Relaxed point defects in AgMg2AlSe4 (I-42m)

Each is one defect in a periodic cell, named by the atoms that it adds and removes. Nearby atoms may have rearranged, and its site needn't be the most stable one. Unless it was free, the lattice is the bulk crystal's, which may come from another functional.

One interstitial Mg atom (Ag6Al6Mg13Se24, charge +2), relaxed in r2SCAN+rVV10:
49
Lattice="2.986 -8.958 -5.6436 2.986 8.958 -5.6436 8.958 -2.986 5.6436" pbc="T T T"
Ag 5.973 0.033 -11.223
Mg 6.053 -2.967 -8.393
Se 4.545 -1.398 -7.075
Se 7.372 -4.643 -7.031
Se 10.565 -1.323 -7.028
Se 7.328 1.367 -7.041
Se 4.6 4.602 -7.007
Ag 8.934 -2.941 -5.736
Al 5.925 -0.009 -5.711
Ag 3.012 2.986 -5.669
Ag 8.913 2.96 -5.668
Al 6.02 -5.995 -5.602
Ag 3.04 -3.015 -5.622
Al 5.977 5.97 -5.615
Se 4.619 -4.626 -4.259
Se 10.513 -4.524 -4.28
Se 7.256 -1.429 -4.336
Se 13.323 -1.319 -4.262
Se 4.558 1.346 -4.295
Se 10.596 1.446 -4.283
Se 4.588 7.34 -4.253
Se 7.399 -7.367 -4.236
Se 7.366 4.585 -4.25
Mg 8.929 -0.014 -3.159
Mg 12.005 -2.977 -2.904
Mg 5.906 2.988 -2.915
Mg 5.955 -8.945 -2.834
Mg 2.997 -5.952 -2.809
Mg 8.959 -5.954 -2.824
Mg 5.948 -3.009 -2.816
Mg 3.022 -0.038 -2.805
Mg 11.965 2.992 -2.787
Mg 8.878 5.979 -2.769
Se 7.55 -4.391 -1.381
Se 4.387 -1.631 -1.355
Se 10.24 -1.614 -1.443
Se 7.66 1.618 -1.44
Se 10.368 4.431 -1.386
Se 10.317 -7.516 -1.35
Se 1.689 1.542 -1.319
Al 8.958 -8.919 0.001
Al 8.967 -3.144 0.013
Ag 5.952 -0.006 -0.004
Mg 8.958 0.007 -0.003
Al 8.952 3.156 -0.004
Se 10.382 -4.402 1.4
Se 7.683 -1.613 1.448
Se 10.255 1.63 1.425
Mg 8.996 -0.003 3.152

One interstitial Al atom (Ag6Al7Mg12Se24, charge +3), relaxed in r2SCAN+rVV10:
49
Lattice="2.986 -8.958 -5.6436 2.986 8.958 -5.6436 8.958 -2.986 5.6436" pbc="T T T"
Mg 5.979 -3.007 -8.49
Mg 8.696 0.023 -8.46
Se 10.626 -1.292 -7.183
Se 7.383 -4.651 -7.093
Se 4.607 -1.37 -7.1
Se 4.618 4.616 -7.065
Se 7.296 1.462 -7.008
Al 5.971 -5.955 -5.761
Al 5.938 0.018 -5.694
Ag 3.059 3.038 -5.652
Ag 14.874 -3.06 -5.567
Ag 8.939 3 -5.638
Ag 8.787 -3.152 -5.484
Ag 3.148 -2.792 -5.465
Al 11.931 0.028 -5.542
Se 4.636 -4.633 -4.321
Se 10.631 -4.514 -4.292
Se 13.337 -1.353 -4.293
Se 7.379 -1.327 -4.34
Se 4.55 1.334 -4.295
Se 10.531 1.406 -4.286
Se 7.314 4.554 -4.27
Se 4.597 7.301 -4.28
Se 7.394 -7.329 -4.079
Al 8.971 -8.938 -3.08
Mg 5.969 -2.915 -2.929
Mg 3.006 -0.066 -2.868
Mg 5.966 2.894 -2.89
Mg 2.98 -5.93 -2.85
Mg 8.978 -5.66 -2.788
Mg 11.959 -2.906 -2.796
Mg 8.931 0.021 -2.835
Mg 11.938 2.954 -2.816
Mg 8.939 5.701 -2.773
Se 10.287 -7.618 -1.525
Se 4.39 -1.621 -1.389
Se 10.334 -1.526 -1.369
Se 7.553 1.591 -1.357
Se 7.475 -4.261 -1.349
Se 1.671 1.445 -1.282
Se 10.37 4.278 -1.325
Al 8.995 -2.966 -0.105
Ag 5.957 -0.015 -0.065
Al 3.001 -3.004 -0.02
Al 8.955 2.936 0.029
Se 10.249 -4.349 1.353
Se 10.348 1.577 1.391
Se 7.559 -1.603 1.581
Mg 9.232 -0.056 2.908

One interstitial Al atom (Ag6Al7Mg12Se24, charge +2, atomic moments summing to 0.5 μB), loosely relaxed in r2SCAN+rVV10:
49
Lattice="2.986 -8.958 -5.6436 2.986 8.958 -5.6436 8.958 -2.986 5.6436" pbc="T T T"
Mg 5.981 -2.992 -8.513
Mg 8.742 0.056 -8.467
Se 7.34 -4.621 -7.087
Se 4.628 -1.351 -7.116
Se 10.618 -1.306 -7.114
Se 7.307 1.456 -6.987
Se 4.608 4.605 -7.011
Al 5.915 -5.897 -5.7
Al 5.945 0.016 -5.672
Ag 3.014 2.988 -5.654
Ag 8.831 -3.098 -5.568
Ag 14.908 -3.027 -5.614
Ag 3.125 -2.825 -5.575
Al 11.934 0.028 -5.524
Se 4.555 -4.563 -4.298
Se 10.609 -4.535 -4.311
Se 7.366 -1.351 -4.321
Se 13.351 -1.358 -4.278
Se 4.555 1.336 -4.275
Se 7.321 4.56 -4.25
Se 4.606 7.332 -4.279
Se 10.528 1.399 -4.249
Se 7.26 -7.208 -4.129
Al 8.956 -8.953 -3.133
Mg 5.968 -2.94 -2.889
Mg 5.946 2.921 -2.858
Mg 2.974 -5.925 -2.818
Mg 8.952 -5.725 -2.831
Mg 11.958 -2.937 -2.828
Mg 2.998 -0.055 -2.839
Mg 8.933 -0.012 -2.815
Mg 11.958 2.951 -2.8
Mg 8.977 5.75 -2.799
Se 10.277 -7.62 -1.481
Se 7.525 -4.29 -1.358
Se 4.397 -1.612 -1.374
Se 10.343 -1.589 -1.385
Se 7.548 1.583 -1.372
Se 1.657 1.515 -1.316
Se 10.369 4.289 -1.331
Ag 5.976 -5.941 0.002
Al 3.013 -2.99 -0.002
Al 9.04 -3.031 -0.043
Ag 5.957 -0.004 -0.038
Al 8.946 2.935 0.007
Se 10.334 -4.425 1.366
Se 10.342 1.588 1.377
Se 7.685 -1.724 1.527
Mg 9.172 -0.056 2.856

Se in place of one Ag atom (Ag5Al6Mg12Se25, charge +1), relaxed in r2SCAN+rVV10:
48
Lattice="2.986 -8.958 -5.6436 2.986 8.958 -5.6436 8.958 -2.986 5.6436" pbc="T T T"
Mg 5.889 -3.016 -8.516
Se 7.358 -4.562 -7.094
Se 4.59 -1.35 -7.103
Se 10.563 -1.358 -7.107
Se 4.583 4.557 -7.061
Se 7.323 1.386 -6.993
Ag 8.984 -2.952 -5.693
Ag 3.001 -2.904 -5.672
Al 6.077 -5.845 -5.572
Al 5.938 -0.01 -5.649
Ag 8.958 2.979 -5.614
Se 3.503 -8.443 -5.213
Se 7.37 -7.329 -4.263
Se 10.531 -4.622 -4.326
Se 4.592 -4.539 -4.278
Se 7.327 -1.402 -4.306
Se 13.258 -1.273 -4.268
Se 4.529 1.339 -4.262
Se 10.539 1.337 -4.255
Se 4.684 7.288 -4.261
Se 7.314 4.556 -4.242
Mg 11.883 -3.034 -2.88
Mg 2.992 -0.129 -2.869
Mg 5.949 -8.881 -2.821
Mg 3.043 -5.963 -2.832
Mg 8.967 -5.944 -2.824
Mg 5.996 -2.977 -2.816
Mg 8.917 -0.05 -2.836
Mg 5.95 2.914 -2.831
Mg 11.866 2.966 -2.782
Mg 8.96 5.864 -2.766
Se 10.346 -7.541 -1.379
Se 7.563 -4.384 -1.38
Se 4.379 -1.626 -1.368
Se 10.322 -1.646 -1.406
Se 7.525 1.525 -1.388
Se 1.693 1.692 -1.359
Se 10.326 4.316 -1.302
Al 8.888 -8.9 -0.1
Al 3.026 -3.078 -0.079
Al 8.918 2.924 -0.051
Al 8.952 -3.015 -0.007
Ag 11.924 -0.022 -0.039
Ag 5.981 -0.055 0.066
Se 10.285 -4.413 1.397
Se 7.555 -1.699 1.413
Se 10.288 1.537 1.37
Mg 8.832 0.001 2.767

Se in place of one Mg atom (Ag6Al6Mg11Se25, charge -2), relaxed in r2SCAN+rVV10:
48
Lattice="2.986 -8.958 -5.6436 2.986 8.958 -5.6436 8.958 -2.986 5.6436" pbc="T T T"
Mg 6.097 -2.937 -8.68
Se 7.389 -4.607 -7.196
Se 4.664 -1.442 -7.136
Se 10.606 -1.342 -7.089
Se 7.269 1.386 -7.149
Se 3.753 4.577 -6.097
Ag 8.996 -3.016 -5.793
Al 6.093 -0.07 -5.773
Al 6.013 -5.913 -5.711
Ag 3.053 -2.994 -5.698
Ag 8.916 2.747 -5.677
Ag 14.859 -2.977 -5.599
Al 12.013 -0.08 -5.598
Se 7.379 4.566 -4.355
Se 4.771 7.455 -4.362
Se 7.415 -7.272 -4.305
Se 4.668 -4.583 -4.346
Se 10.594 -4.571 -4.321
Se 7.43 -1.44 -4.319
Se 4.684 1.176 -4.256
Se 13.438 -1.284 -4.204
Se 10.646 1.345 -4.223
Mg 5.988 2.954 -2.976
Mg 5.986 -3.012 -2.883
Mg 12.087 -2.966 -2.942
Mg 8.991 -0.031 -2.875
Mg 5.997 -8.837 -2.813
Mg 9.005 -5.938 -2.832
Mg 3.032 -0.105 -2.809
Mg 12.126 2.815 -2.692
Se 2.526 -4.409 -2.155
Se 10.248 -1.803 -1.5
Se 7.625 1.626 -1.474
Se 10.355 4.36 -1.464
Se 10.32 -7.589 -1.387
Se 7.518 -4.457 -1.366
Se 1.674 1.576 -1.421
Se 4.529 -1.544 -1.345
Al 3.011 -3.056 -0.179
Al 8.973 3.005 -0.066
Al 8.922 -3.098 -0.006
Ag 6.075 0.091 0.023
Ag 11.544 -0.599 0.367
Se 10.332 -4.423 1.386
Se 7.608 -1.642 1.368
Se 10.207 1.624 1.458
Mg 5.939 -3.008 2.77
Mg 8.932 -0.062 2.895

Se in place of one Mg atom (Ag6Al6Mg11Se25, charge +1, atomic moments summing to 0.7 μB), relaxed in r2SCAN+rVV10:
48
Lattice="2.986 -8.958 -5.6436 2.986 8.958 -5.6436 8.958 -2.986 5.6436" pbc="T T T"
Mg 5.962 -3.027 -8.425
Mg 8.9 -0.003 -8.413
Se 7.347 -4.622 -6.996
Se 4.63 -1.355 -7.035
Se 10.538 -1.404 -7.021
Se 7.346 1.403 -6.953
Se 4.445 4.578 -6.847
Al 5.993 -6.048 -5.66
Ag 3.042 8.824 -5.7
Ag 8.949 -3.01 -5.619
Al 5.979 -0.001 -5.602
Ag 9.01 2.897 -5.607
Al 6.021 5.946 -5.553
Se 4.656 -4.472 -4.387
Se 13.323 -1.469 -4.358
Se 7.315 -7.378 -4.217
Se 10.572 -4.597 -4.24
Se 7.343 -1.406 -4.238
Se 4.597 1.341 -4.197
Se 10.588 1.31 -4.205
Se 7.38 4.535 -4.232
Se 4.59 7.295 -4.214
Se 2.671 -5.608 -3.114
Mg 8.951 -5.979 -2.828
Mg 11.921 -3.017 -2.759
Mg 2.97 -0.028 -2.791
Mg 8.923 -0.029 -2.785
Mg 5.976 2.965 -2.783
Mg 11.907 2.995 -2.814
Mg 8.947 5.97 -2.816
Mg 6.006 -2.981 -2.733
Se 10.326 -7.592 -1.39
Se 4.329 -1.655 -1.357
Se 10.311 -1.639 -1.362
Se 1.579 1.582 -1.373
Se 10.297 4.345 -1.371
Se 7.582 -4.41 -1.347
Se 7.562 1.579 -1.343
Ag 11.903 -5.897 -0.105
Al 8.92 -8.954 -0.048
Al 8.946 -3.019 0.031
Ag 5.931 -0.021 0.023
Al 8.937 2.964 0.024
Ag 11.847 -0.124 0.153
Se 10.333 -4.393 1.41
Se 7.567 -1.629 1.388
Se 10.319 1.607 1.416
Mg 8.939 -0.023 2.818

Se in place of one Mg atom (Ag6Al6Mg11Se25, charge -1, atomic moments summing to 0.7 μB), loosely relaxed in r2SCAN+rVV10:
48
Lattice="2.986 -8.958 -5.6436 2.986 8.958 -5.6436 8.958 -2.986 5.6436" pbc="T T T"
Ag 5.92 0.01 -11.178
Mg 6.061 -2.938 -8.546
Se 7.218 1.432 -7.172
Se 7.39 -4.625 -7.139
Se 4.624 -1.398 -7.094
Se 10.594 -1.355 -7.068
Se 3.931 4.626 -6.28
Al 6.056 -0.015 -5.756
Ag 8.936 2.737 -5.752
Al 6.014 -5.979 -5.712
Ag 3.041 -3.012 -5.715
Ag 8.998 -3.02 -5.747
Al 12.011 -0.066 -5.616
Se 4.692 -4.57 -4.381
Se 7.4 -7.334 -4.305
Se 10.606 -4.586 -4.303
Se 7.41 -1.395 -4.332
Se 10.621 1.346 -4.251
Se 7.422 4.517 -4.333
Se 4.738 7.397 -4.287
Se 13.436 -1.254 -4.188
Se 4.662 1.255 -4.241
Mg 8.991 -5.96 -2.854
Mg 6.012 -3.005 -2.907
Mg 12.065 -2.948 -2.938
Mg 8.982 -0.022 -2.87
Mg 6.018 2.957 -2.898
Mg 5.971 -8.848 -2.778
Mg 3.001 -0.067 -2.826
Mg 12.05 2.875 -2.789
Mg 8.938 5.952 -2.847
Se 2.657 -4.493 -2.332
Se 10.275 -1.749 -1.476
Se 10.322 -7.59 -1.406
Se 7.533 -4.441 -1.396
Se 4.424 -1.623 -1.388
Se 1.634 1.555 -1.409
Se 7.618 1.587 -1.421
Se 10.363 4.365 -1.421
Al 3.029 -3.097 -0.068
Al 8.924 -3.083 -0.025
Ag 6.014 -0.002 0.002
Al 8.98 2.987 -0.043
Ag 11.583 -0.483 0.356
Se 10.345 -4.415 1.362
Se 7.602 -1.652 1.362
Se 10.276 1.618 1.448
Mg 8.937 -0.049 2.869

Ag in place of one Se atom (Ag7Al6Mg12Se23, charge +3), loosely relaxed in r2SCAN+rVV10:
48
Lattice="2.986 -8.958 -5.6436 2.986 8.958 -5.6436 8.958 -2.986 5.6436" pbc="T T T"
Ag 5.899 -0.102 -8.792
Mg 6.054 -3.12 -8.447
Se 4.576 4.538 -7.073
Se 7.44 -4.646 -7.049
Se 10.509 -1.466 -7.022
Se 4.571 -1.421 -7.006
Al 6.028 -5.902 -5.637
Ag 8.958 -3.111 -5.612
Al 5.623 -0.367 -5.2
Se 4.615 7.251 -4.351
Se 4.78 -4.402 -4.257
Se 7.457 -1.37 -4.255
Se 13.265 -1.355 -4.317
Se 10.583 1.318 -4.251
Se 4.551 1.433 -4.265
Se 7.31 4.594 -4.274
Se 10.629 -4.55 -4.205
Se 7.332 -7.164 -4.106
Mg 6.603 -9.415 -3.458
Mg 2.671 -5.398 -3.447
Mg 11.837 -2.876 -2.753
Mg 6.058 2.929 -2.801
Mg 8.972 5.898 -2.782
Mg 9.068 -5.893 -2.739
Mg 6.098 -2.892 -2.659
Mg 2.97 0.078 -2.713
Mg 8.952 0.082 -2.729
Se 10.313 4.29 -1.379
Se 10.372 -7.574 -1.333
Se 7.663 -4.328 -1.323
Se 4.411 -1.519 -1.31
Se 10.301 -1.536 -1.314
Se 7.549 1.587 -1.27
Se 1.623 1.699 -1.314
Al 3.038 -3.069 -0.156
Al 8.869 -8.945 -0.132
Ag 11.872 0.074 -0.004
Al 8.962 -2.919 0.075
Al 8.955 2.976 0.066
Ag 11.822 -6.014 0.228
Ag 5.919 0.105 0.24
Ag 6.298 -5.674 0.413
Se 10.335 1.622 1.444
Se 10.347 -4.285 1.478
Se 7.539 -1.602 1.461
Mg 8.94 -5.96 2.815
Mg 8.959 0.002 2.835
Ag 8.962 -3.003 5.373

Ag in place of one Se atom (Ag7Al6Mg12Se23, charge -1), relaxed in r2SCAN+rVV10:
48
Lattice="2.986 -8.958 -5.6436 2.986 8.958 -5.6436 8.958 -2.986 5.6436" pbc="T T T"
Mg 5.964 -2.919 -8.458
Ag 6.702 0.77 -7.633
Se 10.42 -1.297 -7.293
Se 4.61 4.406 -7.208
Se 7.425 -4.493 -7.079
Se 4.751 -1.201 -6.948
Al 6.036 -5.869 -5.723
Ag 9.019 -2.869 -5.669
Al 5.975 5.715 -5.731
Ag 7.968 1.976 -5.6
Ag 3.076 2.956 -5.574
Al 6.145 0.146 -5.259
Ag 3.665 -8.203 -4.676
Se 7.503 -7.225 -4.418
Se 4.685 -4.407 -4.398
Se 13.039 -1.285 -4.442
Se 10.369 1.469 -4.414
Se 7.446 4.381 -4.399
Se 4.604 7.106 -4.441
Se 10.629 -4.524 -4.282
Se 7.404 -1.494 -4.046
Se 4.477 1.314 -3.995
Mg 5.953 -8.887 -3.282
Mg 3.013 -5.938 -3.257
Mg 8.981 -5.841 -2.849
Mg 12.01 -2.936 -2.802
Mg 9.047 -0.02 -2.789
Mg 11.841 2.93 -2.843
Mg 6 2.979 -2.806
Mg 8.924 5.866 -2.843
Mg 6.023 -3.081 -2.665
Mg 2.861 -0.091 -2.649
Se 10.281 -7.533 -1.44
Se 7.641 1.606 -1.369
Se 4.335 -1.709 -1.344
Se 10.374 -1.64 -1.304
Se 1.563 1.693 -1.341
Se 10.416 4.428 -1.324
Se 7.541 -4.509 -1.235
Al 8.732 -8.881 -0.175
Ag 11.921 -5.874 -0.111
Ag 6.024 -0.078 -0.064
Al 8.939 -3.045 0.005
Al 9.021 3.029 -0.023
Se 10.315 -4.408 1.42
Se 7.57 -1.66 1.401
Se 10.344 1.614 1.402
Mg 8.902 0.021 2.8

Ag in place of one Se atom (Ag7Al6Mg12Se23, charge -3), loosely relaxed in r2SCAN+rVV10:
48
Lattice="2.986 -8.958 -5.6436 2.986 8.958 -5.6436 8.958 -2.986 5.6436" pbc="T T T"
Ag 5.911 0.093 -10.722
Mg 5.964 -2.67 -8.458
Ag 6.311 0.32 -7.983
Se 7.371 -4.462 -7.156
Se 10.459 -1.307 -7.214
Se 4.723 4.485 -7.112
Se 4.506 -1.44 -6.67
Ag 7.936 1.886 -6.294
Al 6.013 -5.872 -5.783
Ag 8.977 -2.899 -5.665
Al 11.658 0.161 -5.74
Ag 3.125 3.022 -5.562
Al 6.118 5.767 -5.616
Al 6.129 0.195 -5.358
Se 7.522 -7.22 -4.526
Se 4.654 -4.482 -4.424
Se 10.227 1.586 -4.442
Se 7.581 4.28 -4.435
Se 13.107 -0.969 -4.264
Se 4.884 7.26 -4.262
Se 10.692 -4.432 -4.238
Se 7.406 -1.471 -4.046
Se 4.465 1.348 -3.956
Mg 5.954 -8.443 -2.868
Mg 3.406 -6.077 -2.863
Mg 8.955 -5.797 -2.926
Mg 8.924 5.895 -2.857
Mg 12.272 -2.906 -2.778
Mg 9.065 -0.003 -2.793
Mg 11.864 2.849 -2.82
Mg 6.032 3.011 -2.827
Mg 6.049 -3.145 -2.742
Mg 2.873 -0.076 -2.621
Se 10.164 -7.58 -1.564
Se 4.408 -1.722 -1.397
Se 10.466 -1.614 -1.328
Se 1.491 1.619 -1.269
Se 7.684 1.659 -1.335
Se 10.454 4.448 -1.292
Se 7.61 -4.468 -1.244
Ag 11.662 -6.073 -0.092
Ag 6.06 -0.101 -0.104
Al 9.018 -3.012 -0.016
Al 9.035 3.073 0.044
Se 7.623 -1.635 1.398
Se 10.402 1.691 1.449
Se 10.284 -4.404 1.487
Mg 8.964 0.036 2.828

Ag in place of one Se atom (Ag7Al6Mg12Se23, charge +2, atomic moments summing to 0.4 μB), loosely relaxed in r2SCAN+rVV10:
48
Lattice="2.986 -8.958 -5.6436 2.986 8.958 -5.6436 8.958 -2.986 5.6436" pbc="T T T"
Ag 5.957 -0.005 -11.175
Mg 5.955 -3.127 -8.451
Ag 6.259 0.243 -8.231
Se 7.346 -4.674 -7.026
Se 4.498 -1.474 -7.033
Se 4.588 4.631 -6.996
Se 10.593 -1.461 -6.939
Al 5.95 -6.007 -5.642
Ag 8.914 -3.092 -5.642
Al 5.835 -0.108 -5.597
Se 7.404 -1.324 -4.355
Se 10.573 -4.618 -4.279
Se 4.607 1.433 -4.333
Se 10.583 1.392 -4.278
Se 7.335 4.611 -4.259
Se 7.326 -7.317 -4.197
Se 4.653 -4.554 -4.247
Se 13.29 -1.354 -4.183
Se 4.596 7.285 -4.198
Mg 6.204 -9.128 -2.909
Mg 2.931 -5.783 -2.899
Mg 8.996 -5.964 -2.817
Mg 11.822 -2.985 -2.817
Mg 6.001 -2.88 -2.84
Mg 2.991 0.053 -2.837
Mg 8.946 0.059 -2.828
Mg 6.003 2.966 -2.818
Mg 9.002 5.938 -2.798
Se 7.636 -4.275 -1.477
Se 10.351 -7.606 -1.408
Se 4.384 -1.535 -1.388
Se 10.319 -1.542 -1.399
Se 7.573 1.608 -1.369
Se 1.575 1.568 -1.34
Se 10.383 4.357 -1.349
Al 3.049 -2.964 -0.056
Al 8.959 -8.926 -0.034
Al 8.959 -2.922 -0.022
Ag 11.904 0.035 -0.019
Al 8.975 2.973 -0.006
Ag 11.817 -6.077 0.147
Ag 5.963 0.056 0.064
Ag 6.317 -5.597 0.299
Se 10.345 -4.3 1.362
Se 7.55 -1.615 1.378
Se 10.307 1.575 1.388
Mg 8.987 -5.928 2.801
Mg 8.96 -0.054 2.811

Ag in place of one Se atom (Ag7Al6Mg12Se23, charge -2, atomic moments summing to 0.4 μB), loosely relaxed in r2SCAN+rVV10:
48
Lattice="2.986 -8.958 -5.6436 2.986 8.958 -5.6436 8.958 -2.986 5.6436" pbc="T T T"
Ag 5.954 0.115 -10.744
Mg 5.996 -2.793 -8.44
Ag 6.316 0.363 -7.951
Se 10.481 -1.301 -7.235
Se 7.401 -4.504 -7.104
Se 4.692 4.495 -7.133
Se 4.61 -1.367 -6.74
Ag 7.905 1.858 -6.179
Al 6.018 -5.894 -5.739
Ag 8.997 -2.877 -5.684
Ag 3.114 3.012 -5.589
Al 6.085 5.776 -5.638
Al 6.136 0.199 -5.306
Se 10.266 1.58 -4.462
Se 7.554 4.305 -4.455
Se 7.491 -7.239 -4.442
Se 4.673 -4.494 -4.355
Se 10.681 -4.449 -4.258
Se 13.091 -1.044 -4.291
Se 4.82 7.237 -4.263
Se 7.41 -1.468 -4.062
Se 4.458 1.352 -3.975
Mg 5.918 -8.579 -2.914
Mg 3.257 -6.069 -2.934
Mg 8.979 -5.808 -2.905
Mg 11.873 2.896 -2.855
Mg 8.938 5.891 -2.879
Mg 12.168 -2.905 -2.78
Mg 9.059 0.017 -2.816
Mg 6.038 2.999 -2.842
Mg 6.049 -3.087 -2.708
Mg 2.868 -0.061 -2.623
Se 10.235 -7.546 -1.517
Se 4.39 -1.688 -1.368
Se 7.602 -4.462 -1.258
Se 10.433 -1.599 -1.332
Se 1.503 1.635 -1.268
Se 7.682 1.658 -1.348
Se 10.458 4.455 -1.301
Al 8.707 -8.799 -0.12
Ag 6.052 -0.058 -0.08
Ag 11.777 -6.062 -0.013
Al 8.996 -3.003 -0.021
Al 9.043 3.066 0.027
Se 10.316 -4.384 1.444
Se 7.617 -1.627 1.39
Se 10.4 1.674 1.434
Mg 8.964 0.031 2.82

Ag in place of one Mg atom (Ag7Al6Mg11Se24, charge -1), relaxed in r2SCAN+rVV10:
48
Lattice="2.986 -8.958 -5.6436 2.986 8.958 -5.6436 8.958 -2.986 5.6436" pbc="T T T"
Mg 5.98 -2.971 -8.47
Mg 8.931 0.036 -8.452
Ag 5.963 2.973 -8.482
Se 7.374 -4.601 -7.069
Se 10.549 -1.37 -7.059
Se 4.611 -1.357 -7.041
Se 7.397 1.36 -6.964
Se 4.553 4.617 -6.969
Al 5.974 -5.931 -5.651
Ag 8.954 -2.983 -5.662
Al 6.016 -0.003 -5.647
Al 11.942 -0.039 -5.639
Ag 2.987 2.986 -5.618
Ag 8.97 2.974 -5.612
Al 5.94 5.972 -5.644
Se 7.341 -7.335 -4.269
Se 10.552 -4.602 -4.258
Se 4.625 -4.55 -4.321
Se 13.288 -1.44 -4.327
Se 4.605 1.349 -4.257
Se 7.349 4.612 -4.26
Se 4.593 7.373 -4.255
Se 7.358 -1.395 -4.23
Se 10.591 1.359 -4.244
Mg 5.988 2.975 -2.855
Mg 8.945 -5.979 -2.816
Mg 5.955 -3.015 -2.831
Mg 11.956 -2.973 -2.842
Mg 2.997 -0.012 -2.818
Mg 8.974 -0.007 -2.823
Mg 11.969 2.963 -2.798
Mg 8.949 5.977 -2.82
Se 10.315 -7.587 -1.383
Se 7.581 -4.366 -1.371
Se 4.364 -1.62 -1.378
Se 10.34 -1.616 -1.37
Se 1.63 1.614 -1.398
Se 7.583 1.601 -1.388
Se 10.314 4.344 -1.406
Ag 11.953 -5.961 -0.033
Al 8.96 -2.99 0.007
Ag 5.961 0.004 -0.001
Al 8.949 2.988 0.002
Se 10.334 -4.366 1.388
Se 7.583 -1.607 1.389
Se 10.315 1.62 1.403
Mg 8.953 0.002 2.845
Ag 8.957 -2.995 5.603

Ag in place of one Al atom (Ag7Al5Mg12Se24, charge -2), relaxed in r2SCAN+rVV10:
48
Lattice="2.986 -8.958 -5.6436 2.986 8.958 -5.6436 8.958 -2.986 5.6436" pbc="T T T"
Mg 5.902 -2.987 -8.493
Se 4.467 -1.485 -7.184
Se 7.467 1.487 -7.181
Se 10.55 -1.38 -7.067
Se 7.318 -4.539 -7.025
Se 4.613 4.589 -7.045
Ag 5.981 -0.023 -5.655
Al 5.957 -5.916 -5.646
Ag 8.931 -2.953 -5.621
Ag 14.887 -3.014 -5.568
Al 11.899 -0.017 -5.646
Ag 3.068 2.986 -5.582
Al 5.981 5.952 -5.64
Se 7.391 -7.33 -4.347
Se 10.53 -4.619 -4.323
Se 4.59 -4.52 -4.289
Se 4.609 7.321 -4.258
Se 13.278 -1.357 -4.248
Se 10.557 1.362 -4.239
Se 7.348 4.584 -4.239
Se 7.468 -1.487 -4.092
Se 4.499 1.457 -4.088
Mg 5.977 -8.895 -2.87
Mg 3.045 -5.969 -2.856
Mg 8.946 -5.965 -2.845
Mg 6.04 -3.005 -2.791
Mg 11.918 -3.043 -2.847
Mg 8.989 -0.081 -2.782
Mg 2.986 0.058 -2.756
Mg 5.909 2.994 -2.796
Mg 11.949 2.966 -2.821
Se 10.276 -7.615 -1.41
Se 4.365 -1.637 -1.375
Se 7.607 1.616 -1.43
Se 10.334 4.352 -1.385
Se 7.638 -4.395 -1.321
Se 10.416 -1.621 -1.324
Se 1.54 1.623 -1.304
Ag 11.89 -5.96 -0.103
Ag 6.019 -0.017 -0.066
Ag 5.96 -5.99 -0.031
Al 9.023 -2.995 0.019
Al 8.942 2.965 -0.011
Se 10.307 1.569 1.335
Se 10.356 -4.366 1.443
Se 7.601 -1.624 1.384
Mg 5.971 -2.99 2.815
Mg 8.958 0.004 2.83

Ag in place of one Al atom (Ag7Al5Mg12Se24, charge -1, atomic moments summing to 0.7 μB), relaxed in r2SCAN+rVV10:
48
Lattice="2.986 -8.958 -5.6436 2.986 8.958 -5.6436 8.958 -2.986 5.6436" pbc="T T T"
Mg 5.911 -2.946 -8.496
Se 4.441 -1.449 -7.172
Se 7.503 1.426 -7.181
Se 10.551 -1.387 -7.055
Se 7.316 -4.533 -7.046
Se 4.61 4.54 -7.026
Al 5.961 -5.917 -5.656
Ag 5.962 -0.004 -5.66
Al 11.916 -0.008 -5.661
Ag 14.891 -3.006 -5.582
Ag 8.876 -2.917 -5.615
Al 5.974 5.917 -5.628
Ag 3.087 2.931 -5.538
Se 7.401 -7.322 -4.365
Se 10.51 -4.594 -4.339
Se 4.593 -4.536 -4.276
Se 13.285 -1.357 -4.257
Se 10.574 1.384 -4.263
Se 4.612 7.322 -4.274
Se 7.359 4.551 -4.246
Se 7.461 -1.379 -4.081
Se 4.504 1.366 -4.035
Mg 6.025 -8.925 -2.917
Mg 8.942 -5.962 -2.852
Mg 11.895 -3.016 -2.878
Mg 3.047 -6.004 -2.846
Mg 5.992 -2.965 -2.806
Mg 5.939 2.986 -2.782
Mg 11.964 2.952 -2.806
Mg 8.954 5.954 -2.824
Mg 2.914 -0.008 -2.708
Mg 9.047 -0.001 -2.747
Se 10.287 -7.598 -1.422
Se 7.617 -4.355 -1.377
Se 4.346 -1.648 -1.353
Se 7.606 1.617 -1.398
Se 10.347 4.351 -1.387
Se 10.409 -1.619 -1.319
Se 1.537 1.638 -1.316
Ag 5.986 -5.984 -0.068
Ag 11.905 -5.98 -0.076
Ag 6.019 -0.034 -0.058
Al 8.997 -2.996 0.018
Al 8.955 2.984 -0.01
Se 10.329 1.579 1.344
Se 10.34 -4.386 1.419
Se 7.591 -1.629 1.388
Mg 8.95 0.008 2.816
